Relaxed structures: Fm-3m HoTe(100) on Pm-3m ZrRh3(100)

4 cells of HoTe(100) on 5 of ZrRh3(100), with [01-1] along [012]; the film is strained by +1.8% and +1.8% in the plane and −0.2% along its normal. The learned potential PET-MAD placed the film on the substrate, for up to three pairs of terminations. DFT then relaxed up to 6 Å on each side of the interface, with the rest of the substrate held and the rest of the film rigid, and the same atoms of each slab alone.

The interface (16 Ho, 45 Rh, 16 Te and 15 Zr atoms), relaxed in r2SCAN+rVV10:
92
Lattice="3.9219 7.8438 0 -7.8438 3.9219 0 0 0 34.56" pbc="T T F"
Rh -1.961 1.96 6.509
Rh -5.883 5.882 6.509
Rh -1.961 5.882 6.509
Rh 1.961 5.882 6.509
Rh -1.961 9.804 6.509
Zr -7.843 3.921 6.582
Zr -3.921 3.921 6.582
Zr 0.001 3.921 6.582
Zr -3.921 7.843 6.582
Zr 0.001 7.843 6.582
Rh -0.001 1.96 8.425
Rh -5.884 3.922 8.426
Rh -1.962 3.921 8.426
Rh 1.96 3.922 8.426
Rh -3.923 5.882 8.425
Rh -0.001 5.882 8.425
Rh -1.962 7.843 8.426
Rh 1.96 7.843 8.426
Rh -3.923 9.804 8.425
Rh -0.001 9.804 8.425
Zr -0.002 0.001 10.411
Rh -1.961 1.961 10.392
Zr -3.924 3.923 10.411
Zr -0.002 3.923 10.411
Rh -5.883 5.883 10.392
Rh -1.961 5.883 10.392
Rh 1.961 5.883 10.392
Zr -3.924 7.845 10.411
Zr -0.002 7.845 10.411
Rh -1.961 9.805 10.392
Rh -3.921 1.966 12.349
Rh -5.876 3.932 12.346
Rh 1.956 3.925 12.338
Rh 0.006 5.887 12.346
Rh -3.918 9.805 12.349
Rh -0.007 1.966 12.363
Rh -1.963 3.921 12.353
Rh -3.916 5.876 12.35
Rh -1.965 7.847 12.362
Rh 1.96 7.843 12.353
Rh -1.997 1.986 14.293
Zr 0.063 3.956 14.302
Rh -5.886 5.851 14.309
Rh -1.961 5.87 14.292
Rh 1.965 5.9 14.348
Zr 0.006 7.825 14.323
Zr -3.994 7.863 14.272
Rh -1.911 9.823 14.299
Zr -3.916 11.735 14.298
Zr -3.923 3.93 14.36
Rh -0.035 1.957 16.14
Rh -2.039 7.865 16.121
Rh -1.894 3.902 16.202
Rh -3.866 5.931 16.205
Rh 1.947 7.814 16.233
Rh -3.887 9.836 16.229
Rh -5.887 4.03 16.31
Rh -0.018 5.88 16.303
Rh -0.047 9.766 16.33
Rh -5.85 7.795 16.363
Ho -3.679 4.05 18.214
Ho 2.214 5.945 18.307
Ho -1.025 7.81 18.408
Te -2.175 1.307 18.458
Ho 0.925 1.991 18.5
Te -2.547 10.619 18.536
Te -0.606 4.748 18.598
Te -4.142 7.13 18.556
Ho 1.569 8.902 21.428
Ho -0.413 4.982 21.489
Ho -4.315 6.936 21.468
Ho -2.373 10.853 21.461
Te -3.357 3.979 21.605
Te 2.529 5.953 21.615
Te 0.587 2.025 21.675
Te -1.367 7.917 21.655
Te -0.38 4.921 24.463
Te -4.302 6.882 24.463
Te 1.581 8.843 24.463
Te -2.341 10.804 24.463
Ho 0.598 1.977 24.858
Ho -3.324 3.938 24.858
Ho 2.559 5.899 24.858
Ho -1.363 7.86 24.858
Ho -0.388 4.913 27.384
Ho -4.31 6.874 27.384
Ho 1.573 8.835 27.384
Ho -2.349 10.796 27.384
Te 0.595 1.971 27.965
Te -3.327 3.932 27.965
Te 2.556 5.893 27.965
Te -1.366 7.854 27.965

The strained slab of Fm-3m HoTe(100) alone (16 Ho and 16 Te atoms), relaxed in r2SCAN+rVV10:
32
Lattice="3.9219 7.8438 0 -7.8438 3.9219 0 0 0 23.04" pbc="T T F"
Te -0.396 4.95 6.615
Te -4.315 6.915 6.615
Te 1.568 8.876 6.617
Te -2.357 10.833 6.616
Ho 0.589 2.011 7.305
Ho -3.34 3.973 7.305
Ho 2.543 5.932 7.305
Ho -1.373 7.892 7.305
Ho -0.393 4.958 9.693
Ho -4.319 6.911 9.693
Ho 1.564 8.872 9.694
Ho -2.354 10.841 9.694
Te 0.582 2.015 10.257
Te -3.334 3.973 10.257
Te 2.549 5.934 10.257
Te -1.379 7.898 10.257
Te -0.397 4.962 12.943
Te -4.319 6.923 12.943
Te 1.564 8.884 12.943
Te -2.358 10.845 12.943
Ho 0.58 2.018 13.337
Ho -3.342 3.979 13.337
Ho 2.541 5.939 13.337
Ho -1.381 7.9 13.337
Ho -0.406 4.953 15.864
Ho -4.327 6.914 15.864
Ho 1.555 8.875 15.864
Ho -2.367 10.836 15.864
Te 0.577 2.011 16.445
Te -3.345 3.972 16.445
Te 2.538 5.933 16.445
Te -1.384 7.894 16.445

The interface (16 Ho, 45 Rh, 16 Te and 15 Zr atoms), relaxed in r2SCAN+rVV10:
92
Lattice="3.9219 7.8438 0 -7.8438 3.9219 0 0 0 35.84" pbc="T T F"
Rh -3.92 1.96 7.069
Rh 0.002 1.96 7.069
Rh -5.881 3.916 7.069
Rh -1.959 3.916 7.069
Rh -3.92 5.882 7.069
Rh 0.002 5.882 7.069
Rh -5.881 7.838 7.069
Rh -1.959 7.838 7.069
Rh 1.963 7.838 7.069
Rh -3.92 9.804 7.069
Zr 0.001 0.001 8.916
Rh -1.961 1.96 8.89
Zr -3.921 3.923 8.916
Zr 0.001 3.923 8.916
Rh -5.883 5.881 8.89
Rh -1.961 5.881 8.89
Rh 1.961 5.881 8.89
Zr -3.921 7.845 8.916
Zr 0.001 7.845 8.916
Rh -1.961 9.803 8.89
Rh 0.001 1.96 10.861
Rh -5.883 3.919 10.861
Rh -1.961 3.919 10.861
Rh -3.921 5.881 10.861
Rh 0.001 5.881 10.861
Rh -5.883 7.841 10.861
Rh -1.961 7.841 10.861
Rh 1.961 7.841 10.861
Rh -3.921 9.803 10.861
Rh 0.001 9.803 10.861
Rh -1.959 1.945 12.806
Zr -3.916 3.917 12.795
Zr -0.012 3.93 12.811
Rh -5.885 5.888 12.81
Rh -1.965 5.881 12.812
Rh 1.954 5.877 12.797
Zr -3.912 7.845 12.806
Zr -0.009 7.837 12.812
Rh -1.95 9.801 12.809
Zr -3.919 11.745 12.808
Rh -0.016 1.951 14.748
Rh -3.905 1.987 14.813
Rh -5.858 3.899 14.778
Rh -1.977 3.919 14.809
Rh 1.969 3.95 14.791
Rh -3.898 5.86 14.797
Rh -0.022 5.917 14.812
Rh -1.958 7.85 14.848
Rh 1.948 7.797 14.804
Rh -3.916 9.757 14.798
Zr -3.926 11.715 16.542
Zr -0.005 3.952 16.556
Zr -3.933 7.759 16.597
Zr 0.027 7.959 16.579
Zr -3.913 3.939 16.664
Rh -5.927 5.801 16.693
Rh -1.874 2.029 16.849
Rh -1.83 5.895 16.92
Rh 1.952 5.857 16.945
Rh -2.087 9.831 16.878
Te 2.541 8.248 19.099
Te 1.297 4.058 19.16
Te -3.184 6.217 19.166
Te -0.811 9.901 19.17
Ho -6.096 4.936 19.275
Ho -1.819 3.427 19.386
Ho -0.158 6.645 19.446
Ho -3.864 9.499 19.368
Ho 2.986 8.059 22.045
Ho 0.856 4.258 22.099
Ho -2.841 6.083 22.117
Ho -1.129 10.124 22.115
Te -2.034 3.121 22.444
Te -5.877 5.245 22.412
Te -3.981 9.006 22.425
Te 0.004 7.23 22.453
Te 0.952 4.196 25.174
Te -2.97 6.157 25.174
Te 2.913 8.117 25.174
Te -1.009 10.078 25.174
Ho -1.992 3.212 25.569
Ho -5.914 5.173 25.569
Ho -0.031 7.134 25.569
Ho -3.953 9.095 25.569
Ho 0.944 4.187 28.096
Ho -2.978 6.148 28.096
Ho 2.905 8.109 28.096
Ho -1.017 10.07 28.096
Te -1.995 3.206 28.677
Te -5.917 5.167 28.677
Te -0.034 7.128 28.677
Te -3.956 9.089 28.677
